Relaxed surfaces of Ag8BrCl (Amm2)

Miller indices refer to the conventional cell with roughly a = 4.1 Å, b = 4.1 Å, c = 24.0 Å. A slab's termination, or an adsorbate's site, needn't be the most stable one. Unless it was free, the lattice is the bulk crystal's, which may come from another functional.

A (001) slab (Ag8BrCl), relaxed in r2SCAN+rVV10 with the first 4 atoms held:
10
Lattice="4.0769 0 0 0 4.0348 0 0 0 24.2313" pbc="T T F"
Ag 0 0 11.144
Ag 2.038 2.017 11.165
Ag 2.038 0 13.236
Ag 0 2.017 13.219
Br 0 0 7.179
Ag 2.038 0 9.099
Ag 0 2.017 9.108
Ag 0 0 15.283
Ag 2.038 2.017 15.271
Cl 2.038 0 17.037
